Relaxed surfaces of Ta2ZnAl5 (P4/mmm)

Miller indices refer to the conventional cell with roughly a = 3.8 Å, c = 8.5 Å. A slab's termination, or an adsorbate's site, needn't be the most stable one. Unless it was free, the lattice is the bulk crystal's, which may come from another functional.

A (112) slab (25 Al, 10 Ta and 5 Zn atoms), relaxed in r2SCAN:
40
Lattice="5.404 0 0 0 10.1193 0 0 0 24.0695" pbc="T T F"
Al 0 3.655 7.257
Zn 0 8.92 7.331
Al 1.396 1.112 7.44
Al 4.008 1.112 7.44
Al 1.41 6.157 7.501
Al 3.994 6.157 7.501
Ta 2.702 3.593 7.559
Ta 2.702 8.673 7.586
Ta 0 2.18 9.736
Ta 0 7.254 9.661
Al 1.359 9.751 9.73
Al 4.045 9.751 9.73
Al 2.702 2.156 9.777
Al 1.352 4.702 9.76
Al 4.052 4.702 9.76
Zn 2.702 7.194 9.77
Al 0 0.731 12.035
Ta 2.702 0.731 12.035
Zn 0 5.791 12.035
Ta 2.702 5.791 12.035
Al 1.351 8.291 12.009
Al 4.053 8.291 12.009
Al 1.351 3.29 12.061
Al 4.053 3.29 12.061
Al 1.359 1.83 14.34
Al 4.045 1.83 14.34
Zn 2.702 4.387 14.3
Al 1.352 6.879 14.31
Al 4.052 6.879 14.31
Ta 0 9.401 14.334
Al 2.702 9.426 14.293
Ta 0 4.327 14.408
Ta 2.702 2.908 16.484
Ta 2.702 7.988 16.511
Al 1.396 0.349 16.63
Al 4.008 0.349 16.63
Al 1.41 5.424 16.569
Al 3.994 5.424 16.569
Zn 0 2.661 16.739
Al 0 7.926 16.812

A (101) slab (30 Al, 12 Ta and 6 Zn atoms), relaxed in r2SCAN:
48
Lattice="7.6423 0 0 0 9.3701 0 0 0 25.367" pbc="T T F"
Al 7.631 4.207 7.601
Zn 1.925 8.921 7.642
Al 0.013 1.185 8.332
Al 3.804 1.204 8.321
Al 5.738 5.909 8.345
Al 1.904 5.888 8.385
Ta 1.892 3.1 9.229
Ta 5.747 3.097 9.243
Ta 0.009 7.793 9.187
Ta 3.82 7.786 9.203
Al 5.731 0.33 9.969
Al 3.829 5.04 10.005
Al 1.912 0.377 10.118
Al 7.633 5.091 10.136
Al 0.001 2.313 10.943
Al 3.818 2.322 10.917
Zn 1.909 6.995 10.929
Zn 5.738 7.024 10.93
Al 1.92 4.321 11.814
Al 5.722 4.311 11.823
Al 3.838 8.947 11.79
Al 7.625 8.958 11.792
Ta 1.909 1.576 12.701
Ta 5.73 1.561 12.666
Ta 3.823 6.246 12.665
Ta 0.002 6.261 12.702
Al 1.9 8.196 13.544
Al 3.804 3.549 13.575
Al 0.017 3.56 13.577
Al 5.741 8.186 13.553
Al 3.823 0.824 14.424
Zn 1.916 5.483 14.437
Zn 5.73 5.512 14.438
Al 7.639 0.815 14.45
Al 5.733 2.76 15.249
Al 3.812 7.416 15.231
Al 1.91 2.807 15.398
Al 0.008 7.467 15.362
Ta 1.925 0.04 16.124
Ta 5.714 0.037 16.138
Ta 3.83 4.714 16.18
Ta 7.641 4.721 16.164
Al 7.625 1.933 17.046
Al 3.834 1.951 17.035
Al 1.917 6.598 17.022
Al 5.725 6.619 16.982
Zn 5.746 3.586 17.725
Al 3.81 8.3 17.766

A (100) slab (15 Al, 6 Ta and 3 Zn atoms), relaxed in r2SCAN with the first 8 atoms held:
24
Lattice="3.8212 0 0 0 8.5555 0 0 0 24.4529" pbc="T T F"
Ta 0 0 11.271
Al 1.911 2.109 11.271
Al 0 4.278 11.271
Al 1.911 6.446 11.271
Zn 1.911 0 13.182
Al 0 2.109 13.182
Ta 1.911 4.278 13.182
Al 0 6.446 13.182
Al 1.911 2.052 7.439
Al 1.911 6.503 7.439
Ta 0 0 7.487
Al 0 4.278 7.466
Al 0 2.113 9.334
Al 0 6.442 9.334
Zn 1.911 0 9.362
Ta 1.911 4.278 9.36
Ta 0 0 15.125
Al 1.911 2.129 15.116
Al 0 4.278 15.072
Al 1.911 6.427 15.116
Ta 1.911 4.278 16.917
Zn 1.911 0 16.968
Al 0 2.214 16.987
Al 0 6.342 16.987

A (001) slab (10 Al, 4 Ta and 2 Zn atoms), relaxed in r2SCAN with the first 8 atoms held:
16
Lattice="3.8212 0 0 0 3.8212 0 0 0 29.8425" pbc="T T F"
Al 1.911 0 11.668
Al 0 1.911 11.668
Al 0 0 13.837
Ta 1.911 1.911 13.837
Al 1.911 0 16.006
Al 0 1.911 16.006
Ta 0 0 18.115
Zn 1.911 1.911 18.115
Al 1.911 0 7.551
Al 0 1.911 7.551
Ta 0 0 9.524
Zn 1.911 1.911 9.651
Al 1.911 0 20.259
Al 0 1.911 20.259
Ta 1.911 1.911 22.355
Al 0 0 22.623
